Relaxed surfaces of InAlN2 (Pna21)

Miller indices refer to the conventional cell with roughly a = 5.7 Å, b = 6.7 Å, c = 5.3 Å. A slab's termination, or an adsorbate's site, needn't be the most stable one. Unless it was free, the lattice is the bulk crystal's, which may come from another functional.

A (100) slab (8 Al, 8 In and 16 N atoms), relaxed in r2SCAN+rVV10:
32
Lattice="5.3494 0 0 0 6.6328 0 0 0 24.0809" pbc="T T F"
N 4.824 5.68 7.222
In 2.783 5.759 7.382
N 4.524 2.634 7.459
Al 2.787 2.502 7.685
N 1.847 4.007 8.108
Al 5.307 4.143 8.132
In 5.308 0.845 8.18
N 2.118 0.931 8.351
N 4.83 4.295 10.029
Al 2.679 0.819 10.215
In 2.666 4.164 10.17
N 4.548 0.683 10.267
Al 5.336 5.808 11.037
N 1.868 5.956 10.978
In 5.319 2.493 11.088
N 2.145 2.343 11.199
N 4.82 5.66 12.882
Al 2.661 2.492 13.044
In 2.644 5.809 12.993
N 4.543 2.64 13.103
N 1.873 4 13.814
In 5.341 0.847 13.91
Al 0.005 4.135 13.866
N 2.155 0.979 14.052
N 4.793 4.247 15.73
Al 2.633 0.826 15.949
In 2.634 4.161 15.901
N 4.522 0.69 15.973
Al 0.112 5.818 16.396
N 1.849 5.95 16.622
In 0.109 2.443 16.699
N 2.149 2.364 16.859

A (110) slab (12 Al, 12 In and 24 N atoms), relaxed in r2SCAN+rVV10 with the first 16 atoms held:
48
Lattice="5.3494 0 0 0 8.747 0 0 0 26.5713" pbc="T T F"
In 5.335 1.505 11.538
N 2.157 1.673 11.494
In 2.66 8.335 11.821
N 4.831 8.167 11.865
In 5.335 4.636 12.606
N 2.157 4.568 12.765
Al 2.675 2.754 12.969
N 4.556 2.703 13.137
Al 0 7.693 13.628
N 1.881 7.519 13.652
N 4.556 6.038 14.03
Al 2.675 5.864 14.055
N 1.881 2.107 14.545
Al 0 2.057 14.714
N 4.831 0.243 14.918
In 2.66 0.175 15.077
N 2.157 6.633 7.176
In 0.111 6.389 7.346
N 4.814 4.422 7.546
In 2.76 4.672 7.605
In 0.093 0.875 8.43
N 2.147 0.819 8.461
Al 2.659 7.789 8.579
N 4.552 7.721 8.77
N 1.867 3.772 9.325
Al 5.34 3.954 9.282
Al 2.658 2.106 9.689
N 4.538 2.305 9.695
N 1.891 7.126 10.223
Al 0.009 7.072 10.4
N 4.832 5.26 10.594
In 2.653 5.196 10.756
In 5.333 5.22 15.835
N 2.159 5.409 15.826
In 2.663 3.329 16.133
N 4.841 3.141 16.2
In 5.314 8.382 17.01
N 2.123 8.288 17.08
Al 2.658 6.494 17.349
N 4.537 6.433 17.456
N 1.853 2.501 18.042
Al 5.305 2.625 18.045
Al 2.774 0.922 18.094
N 4.516 1.009 18.349
Al 0.088 5.555 18.788
N 1.841 5.853 18.879
N 4.793 3.949 19.256
In 2.743 4.038 19.261

A (010) slab (8 Al, 8 In and 16 N atoms), relaxed in r2SCAN+rVV10:
32
Lattice="5.3494 0 0 0 5.7023 0 0 0 26.2391" pbc="T T F"
N 4.803 5.133 7.174
In 2.75 5.045 7.416
N 1.843 3.179 7.459
Al 0.092 3.492 7.566
N 4.531 2.507 8.823
In 5.336 0.537 8.919
Al 2.647 2.396 8.936
N 2.146 0.579 9.101
N 2.154 3.426 10.486
Al 2.669 5.257 10.627
In 5.327 3.37 10.668
N 4.55 5.366 10.765
N 1.873 0.33 12.141
Al 5.341 0.427 12.284
In 2.651 2.324 12.282
N 4.824 2.249 12.444
N 4.824 5.1 13.795
Al 5.341 3.278 13.955
In 2.651 5.176 13.958
N 1.873 3.181 14.098
N 4.55 2.515 15.474
In 5.327 0.519 15.571
Al 2.669 2.406 15.612
N 2.154 0.575 15.753
N 2.146 3.43 17.138
In 5.336 3.388 17.32
Al 2.647 5.248 17.304
N 4.531 5.358 17.416
Al 0.092 0.641 18.673
N 1.843 0.328 18.78
In 2.75 2.194 18.823
N 4.803 2.282 19.066

A (120) slab (16 Al, 16 In and 32 N atoms), relaxed in r2SCAN+rVV10:
64
Lattice="5.3494 0 0 0 13.1932 0 0 0 24.2818" pbc="T T F"
N 1.864 13.147 7.185
N 2.157 3.473 7.338
N 1.835 9.679 7.449
In 0.124 3.313 7.56
N 2.14 6.616 7.616
In 0.101 6.653 7.57
Al 0.106 9.879 7.674
Al 0.164 13.128 7.658
N 4.783 11.519 8.149
In 2.647 1.603 8.181
In 2.63 11.466 8.157
Al 2.646 4.98 8.292
Al 2.625 8.265 8.283
N 4.515 8.424 8.255
N 4.792 1.464 8.382
N 4.537 4.97 8.499
N 1.871 4.87 10.053
Al 5.344 1.597 10.241
Al 5.349 4.881 10.246
N 2.152 8.394 10.177
N 1.863 1.432 10.268
In 5.339 8.243 10.318
In 5.344 11.565 10.321
N 2.155 11.548 10.391
N 4.813 3.24 11
N 4.537 0.165 11.129
In 2.642 6.527 11.135
Al 2.653 0.004 11.175
In 2.639 3.209 11.15
Al 2.658 9.911 11.175
N 4.815 6.384 11.261
N 4.54 9.902 11.387
N 1.865 9.815 12.894
N 2.14 0.14 13.02
In 5.314 3.315 13.132
Al 5.327 6.52 13.107
Al 5.333 9.806 13.106
In 5.316 13.19 13.147
N 1.862 6.359 13.152
N 2.139 3.284 13.282
N 4.829 8.169 13.891
Al 2.674 1.643 14.036
Al 2.67 4.927 14.04
N 4.538 5.092 14.014
In 2.67 8.152 13.961
In 2.665 11.474 13.964
N 4.827 11.323 14.105
N 4.546 1.654 14.229
N 1.862 1.554 15.783
N 2.117 5.06 15.9
Al 5.321 1.544 15.99
N 1.84 11.293 16.027
Al 5.3 11.453 15.999
In 5.322 4.921 16.101
N 2.109 8.199 16.133
In 5.304 8.252 16.125
Al 2.839 6.589 16.623
Al 2.78 9.838 16.608
In 2.798 3.211 16.722
In 2.775 13.064 16.712
N 4.815 13.102 16.666
N 4.509 10.038 16.832
N 4.832 3.051 16.944
N 4.539 6.57 17.096

A (210) slab (16 Al, 16 In and 32 N atoms), relaxed in r2SCAN+rVV10 with the first 25 atoms held:
64
Lattice="5.3494 0 0 0 14.4392 0 0 0 24.3057" pbc="T T F"
Al 2.675 11.191 10.441
N 4.556 11.093 10.587
In 5.335 13.096 10.658
N 2.157 12.983 10.79
N 4.831 2.248 11.009
In 2.66 2.421 11.017
In 5.335 4.335 11.321
N 2.157 4.508 11.329
N 4.831 8.212 11.548
In 2.66 8.099 11.68
N 1.881 10.102 11.751
Al 0 10.004 11.897
Al 2.675 13.834 12.409
N 4.556 14.007 12.437
N 1.881 1.094 12.52
Al 0 1.268 12.549
Al 2.675 5.098 13.061
N 4.556 4.999 13.206
In 5.335 7.002 13.277
N 2.157 6.889 13.409
N 4.831 10.593 13.628
In 2.66 10.767 13.637
In 5.335 12.68 13.94
N 2.157 12.854 13.949
N 4.831 2.118 14.168
N 4.512 11.754 7.204
N 1.831 13.284 7.312
Al 2.757 11.773 7.449
Al 0.072 13.249 7.558
N 4.519 2.779 7.952
Al 2.765 3.033 8.102
In 0.055 4.643 8.135
N 2.118 4.709 8.163
N 4.822 8.34 8.407
In 2.768 8.49 8.514
In 5.307 10.377 8.604
N 2.13 10.534 8.683
N 4.81 14.335 8.935
In 2.646 14.255 9
N 1.857 1.792 9.103
Al 5.326 1.689 9.213
Al 2.659 5.503 9.76
N 4.542 5.667 9.805
N 1.859 7.193 9.9
Al 5.331 7.371 9.902
In 2.667 1.999 14.314
N 1.881 4.001 14.381
Al 0.003 3.906 14.535
Al 2.664 7.73 15.07
N 4.546 7.894 15.083
N 1.87 9.428 15.166
Al 5.332 9.594 15.209
In 0.088 0.885 15.821
Al 2.636 13.496 15.768
N 4.532 13.399 15.882
N 2.144 0.833 15.98
N 4.835 4.481 16.25
In 2.778 4.774 16.164
In 0.088 6.497 16.436
N 2.142 6.72 16.564
N 4.784 10.45 16.77
In 2.722 10.509 16.808
Al 0.089 12.12 16.855
N 1.841 12.364 17.008

A (320) slab (28 Al, 28 In and 56 N atoms), relaxed in r2SCAN+rVV10 with the first 60 atoms held:
112
Lattice="5.3494 0 0 0 22.9349 0 0 0 25.9711" pbc="T T F"
In 2.66 0.412 10.478
Al 0 2.329 10.476
Al 2.675 6.192 10.547
N 1.881 7.894 10.464
Al 0 8.069 10.472
Al 2.675 11.932 10.543
In 5.335 13.849 10.541
N 4.831 17.457 10.479
In 2.66 17.63 10.468
N 2.157 19.739 10.54
N 4.556 6.368 10.556
In 5.335 19.566 10.551
N 4.556 11.851 10.699
N 2.157 13.752 10.685
N 4.831 9.099 11.983
N 1.881 11 11.969
N 4.831 3.112 12.128
In 2.66 3.285 12.117
In 2.66 9.002 12.127
Al 0 10.919 12.125
N 1.881 16.484 12.113
Al 0 16.659 12.121
In 5.335 5.221 12.2
N 2.157 5.394 12.189
Al 2.675 14.782 12.196
N 4.556 14.958 12.205
Al 2.675 20.523 12.192
In 5.335 22.44 12.19
N 4.556 20.441 12.348
N 2.157 22.342 12.334
N 4.831 17.689 13.632
N 1.881 19.59 13.618
Al 2.675 0.437 13.845
N 1.881 2.139 13.762
Al 0 2.315 13.77
Al 2.675 6.178 13.841
In 5.335 8.095 13.839
N 4.831 11.702 13.777
In 2.66 11.876 13.766
In 5.335 13.811 13.849
N 2.157 13.985 13.838
In 2.66 17.592 13.776
Al 0 19.509 13.774
N 4.556 0.613 13.854
N 4.556 6.096 13.997
N 2.157 7.998 13.983
N 4.831 3.344 15.282
N 1.881 5.246 15.267
In 2.66 3.247 15.425
Al 0 5.164 15.423
N 1.881 10.729 15.411
Al 0 10.905 15.419
N 4.831 20.293 15.427
In 2.66 20.466 15.416
Al 2.675 9.028 15.494
N 4.556 9.203 15.503
Al 2.675 14.768 15.491
In 5.335 16.685 15.488
In 5.335 22.402 15.498
N 2.157 22.575 15.487
N 4.812 0.278 7.18
N 2.157 2.53 7.238
In 2.762 0.524 7.292
In 0.113 2.245 7.357
N 4.515 17.585 7.384
In 0.046 19.451 7.37
N 2.108 19.514 7.403
Al 2.763 17.845 7.508
N 1.857 16.689 8.624
N 4.819 14.815 8.747
Al 5.31 16.604 8.748
Al 2.66 3.391 8.841
N 1.868 22.236 8.801
Al 5.339 22.403 8.787
N 4.825 8.883 8.858
In 2.768 9.12 8.946
N 2.164 11.147 8.906
In 2.762 14.784 8.901
Al 2.658 20.541 8.856
N 4.542 20.707 8.88
N 4.554 3.284 9.007
In 0.109 5.211 9.037
In 0.106 10.868 9.02
N 2.162 5.161 9.081
N 4.834 0.505 10.33
N 1.888 2.41 10.317
N 4.547 14.691 15.644
N 2.132 16.571 15.593
Al 0.105 13.575 16.785
N 4.81 11.897 16.909
In 2.745 11.967 16.941
N 1.863 13.84 16.889
Al 2.786 17.72 16.861
In 0.112 8.076 17.027
N 4.811 6.026 17.091
N 2.166 8.239 17.099
N 4.532 17.758 17.093
N 1.856 19.278 17.118
Al 5.306 19.405 17.133
Al 2.652 0.41 17.202
In 5.324 2.294 17.208
In 2.639 6.192 17.15
N 4.532 0.322 17.321
N 2.137 2.221 17.282
Al 0.088 22.128 18.448
Al 2.749 3.461 18.522
Al 0.087 4.94 18.46
N 4.792 20.463 18.585
In 2.743 20.552 18.609
N 1.84 22.406 18.573
N 1.841 4.987 18.702
N 4.508 3.455 18.769

A (110) slab (24 Al, 24 In and 48 N atoms), relaxed in r2SCAN+rVV10:
96
Lattice="5.3494 0 0 0 17.494 0 0 0 27.6829" pbc="T T F"
N 2.154 15.367 7.163
In 0.11 15.115 7.336
N 4.81 13.153 7.557
In 2.759 13.413 7.616
In 0.054 9.551 8.42
N 2.117 9.628 8.429
In 0.099 0.833 8.459
N 2.143 0.789 8.478
Al 2.653 16.511 8.576
N 4.516 7.718 8.794
N 4.544 16.436 8.769
Al 2.762 8.012 8.88
N 1.839 3.771 9.328
N 1.861 12.531 9.341
Al 5.333 12.682 9.294
Al 2.628 2.147 9.64
Al 0.101 3.888 9.602
N 4.52 2.31 9.663
Al 2.653 10.88 9.701
N 4.539 11.034 9.699
N 1.861 7.128 10.21
N 1.879 15.843 10.214
Al 5.328 7.071 10.327
Al 0.001 15.788 10.396
In 2.643 5.173 10.639
N 4.802 5.274 10.605
N 4.823 13.984 10.616
In 2.647 13.931 10.785
N 2.159 1.669 11.485
N 2.153 10.412 11.503
In 5.339 1.485 11.569
In 5.326 10.237 11.556
In 2.654 8.32 11.845
N 4.82 16.9 11.841
In 2.64 17.08 11.783
N 4.829 8.144 11.86
In 5.343 4.661 12.627
In 5.324 13.369 12.636
N 2.158 4.587 12.735
N 2.148 13.298 12.797
Al 2.664 2.771 12.941
Al 2.668 11.484 12.979
N 4.55 2.72 13.119
N 4.549 11.431 13.154
Al 5.339 7.7 13.637
N 1.872 16.264 13.638
Al 5.341 16.433 13.618
N 1.866 7.51 13.653
Al 2.664 5.858 14.046
N 4.541 6.047 14.03
N 4.546 14.787 14.045
Al 2.666 14.619 14.065
N 1.874 2.127 14.529
N 1.876 10.838 14.564
Al 5.343 2.073 14.704
Al 5.339 10.787 14.742
N 4.823 0.26 14.886
N 4.833 8.971 14.948
In 2.65 0.189 15.047
In 2.668 8.897 15.056
In 5.329 5.237 15.838
N 2.155 5.414 15.823
N 2.145 14.151 15.842
In 5.315 13.972 15.9
In 2.651 3.32 16.127
In 2.665 12.072 16.114
N 4.827 3.146 16.18
N 4.834 11.888 16.198
In 5.322 17.121 16.898
In 5.318 8.385 17.044
N 2.127 8.284 17.078
N 2.148 17.068 17.067
Al 2.675 15.264 17.287
Al 2.653 6.487 17.356
N 4.535 6.43 17.473
N 4.554 15.209 17.469
N 1.864 2.523 17.984
Al 5.328 2.677 17.982
N 1.845 11.247 18.02
Al 5.303 11.411 18.043
Al 2.776 9.67 18.081
N 4.536 1.027 18.342
Al 2.659 0.876 18.389
N 4.513 9.786 18.355
Al 0.087 5.545 18.803
N 1.841 5.84 18.889
N 1.869 14.616 18.914
Al 5.328 14.541 19.107
In 2.773 12.725 19.224
N 4.818 12.769 19.205
N 4.791 3.929 19.254
In 2.729 4.007 19.263
In 0.084 0.145 20.067
N 2.135 0.405 20.126
In 2.785 15.937 20.347
N 4.829 15.685 20.52

A (210) slab (32 Al, 32 In and 64 N atoms), relaxed in r2SCAN+rVV10:
128
Lattice="5.3494 0 0 0 28.8785 0 0 0 24.9575" pbc="T T F"
N 4.513 26.166 7.137
N 1.832 27.693 7.231
Al 2.758 26.181 7.386
Al 0.074 27.665 7.477
N 4.519 2.814 7.857
Al 2.766 3.075 8.029
N 4.513 17.135 8.027
In 0.058 4.673 8.058
N 2.119 4.753 8.095
Al 2.762 17.378 8.19
In 0.042 18.992 8.216
N 2.105 19.048 8.255
N 4.817 8.484 8.41
N 4.819 22.725 8.403
In 2.763 8.702 8.537
In 2.765 22.885 8.523
In 5.311 24.768 8.511
N 2.131 24.936 8.615
N 2.155 10.706 8.794
N 4.816 28.781 8.834
In 0.097 10.417 8.873
In 2.648 28.718 8.885
N 1.862 1.819 9.014
Al 5.327 1.705 9.103
N 4.813 14.234 9.068
In 2.755 14.184 9.231
N 1.856 16.111 9.176
Al 5.31 16.011 9.27
Al 2.659 5.58 9.674
N 4.547 5.731 9.713
Al 2.653 19.897 9.818
N 1.874 7.274 9.857
Al 5.34 7.428 9.871
N 4.537 20.067 9.86
N 1.858 21.597 9.921
Al 5.329 21.774 9.91
Al 2.676 25.621 10.37
Al 2.671 11.217 10.529
N 4.557 25.511 10.476
In 5.327 27.515 10.561
N 4.547 11.117 10.686
N 2.158 27.429 10.656
In 5.332 13.119 10.767
N 4.825 2.278 10.888
In 2.651 2.459 10.948
N 2.14 12.99 10.908
N 4.833 16.653 11.086
In 2.652 16.83 11.131
In 5.324 4.37 11.226
N 2.152 4.564 11.238
In 5.32 18.742 11.395
N 2.151 18.927 11.403
N 4.822 22.639 11.548
N 4.835 8.212 11.561
In 2.658 8.111 11.695
In 2.654 22.534 11.699
N 1.876 24.541 11.682
N 1.877 10.109 11.842
Al 5.337 24.448 11.815
Al 5.344 9.993 11.979
Al 2.661 28.275 12.293
N 4.545 28.458 12.325
N 1.868 1.098 12.378
Al 5.344 1.278 12.412
Al 2.669 13.824 12.545
N 4.543 14.003 12.579
N 1.87 15.522 12.633
Al 5.335 15.705 12.664
Al 2.669 5.108 12.978
N 4.551 4.993 13.116
Al 2.663 19.532 13.142
In 5.333 6.99 13.262
N 4.55 19.439 13.275
In 5.329 21.446 13.259
N 2.16 6.89 13.397
N 2.148 21.341 13.41
N 4.826 25.053 13.555
In 2.645 25.238 13.562
N 4.827 10.537 13.72
In 2.649 10.731 13.732
In 5.326 27.15 13.826
N 2.159 27.327 13.872
N 4.815 2.112 14.05
In 5.325 12.642 14.01
N 2.15 12.824 14.07
In 2.657 1.982 14.19
N 1.872 3.984 14.272
N 4.833 16.551 14.302
Al 5.345 3.884 14.429
In 2.652 16.465 14.397
N 1.882 18.469 14.481
Al 0.001 18.359 14.588
Al 2.654 22.206 15.047
N 4.533 22.383 15.037
Al 2.665 7.673 15.087
N 4.548 7.827 15.1
N 1.863 23.913 15.097
Al 5.328 24.083 15.14
N 1.873 9.37 15.245
Al 5.334 9.522 15.284
In 0.08 0.917 15.726
Al 2.635 27.969 15.687
N 4.53 27.869 15.781
N 2.139 0.867 15.889
N 4.536 13.282 15.944
Al 2.653 13.396 15.854
In 2.772 4.684 16.084
N 2.142 15.199 16.123
In 5.322 15.262 16.072
N 4.83 4.395 16.163
N 4.805 19.044 16.342
In 0.088 6.4 16.42
In 2.636 19.212 16.447
In 0.09 21.095 16.435
N 2.143 6.617 16.548
N 2.145 21.254 16.555
N 4.78 24.932 16.703
In 2.717 24.988 16.742
Al 0.087 26.602 16.768
N 4.794 10.349 16.863
In 2.732 10.428 16.899
Al 0.092 12.026 16.928
N 1.838 26.845 16.931
N 1.844 12.288 17.101
Al 2.749 16.315 17.481
Al 0.083 17.799 17.571
N 4.507 16.287 17.727
N 1.838 17.814 17.82
